Relaxed point defects in Cu4Se5S (Pmmn)

Each is one defect in a periodic cell, named by the atoms that it adds and removes. Nearby atoms may have rearranged, and its site needn't be the most stable one. Unless it was free, the lattice is the bulk crystal's, which may come from another functional.

One Cu vacancy (Cu23S6Se30), relaxed in r2SCAN:
59
Lattice="-7.5666 0 -6.3346 0 -8.0543 -6.3346 -7.5666 0 12.6692" pbc="T T T"
Se -7.538 -7.219 -11.112
Cu -7.609 -6.03 -8.911
Se -7.54 -3.199 -7.84
S -9.462 -6.033 -7.668
Se -5.624 -6.041 -7.671
Cu -9.46 -7.985 -6.358
Cu -9.457 -4.073 -6.365
Cu -1.866 -7.957 -6.338
Cu -5.668 -3.999 -6.295
S -5.668 -2.021 -5.02
Se -11.34 -7.213 -4.812
Se -7.582 -7.212 -4.8
Se -3.769 -7.218 -4.803
Se -7.585 -4.854 -4.804
Se -3.768 -4.855 -4.796
Cu -7.451 -2.01 -3.684
Cu -3.88 -2.002 -3.692
Cu -11.261 -6.039 -2.65
Cu -7.664 -6.033 -2.635
Cu -3.701 -6.027 -2.631
Se -11.358 -3.187 -1.53
Se -7.56 -3.187 -1.512
Se -3.792 -3.138 -1.508
Se -7.548 -0.82 -1.51
Se -3.79 -0.785 -1.54
Se -13.254 -6.056 -1.382
S -9.467 -6.055 -1.338
Se -5.681 -6.037 -1.333
Cu -9.481 -8.011 -0.036
Cu -9.484 -4.102 -0.034
Cu -13.228 -3.988 0.013
Cu -5.683 -3.949 0.032
Cu -5.673 -0.027 0.039
Se -9.462 -2.023 1.34
S -5.682 -1.993 1.331
Se -1.878 -1.984 1.348
Se -11.359 -7.204 1.486
Se -7.597 -7.22 1.53
Se -11.361 -4.913 1.494
Se -7.604 -4.864 1.525
Se -3.776 -4.85 1.506
Cu -11.444 -2.074 2.632
Cu -7.481 -2.017 2.649
Cu -3.873 -1.996 2.634
Cu -7.729 -6.042 3.721
Se -11.351 -3.256 4.793
Se -7.564 -3.219 4.829
Se -11.356 -0.906 4.802
Se -7.565 -0.852 4.826
Se -3.796 -0.829 4.817
S -9.471 -6.047 5.052
Cu -9.436 -4.128 6.335
Cu -13.227 -0.07 6.337
Cu -5.684 -0.062 6.376
Se -9.457 -2.032 7.683
S -5.674 -2.027 7.657
Se -7.54 -4.87 7.886
Cu -7.465 -2.035 8.982
Se -7.562 -0.829 11.156
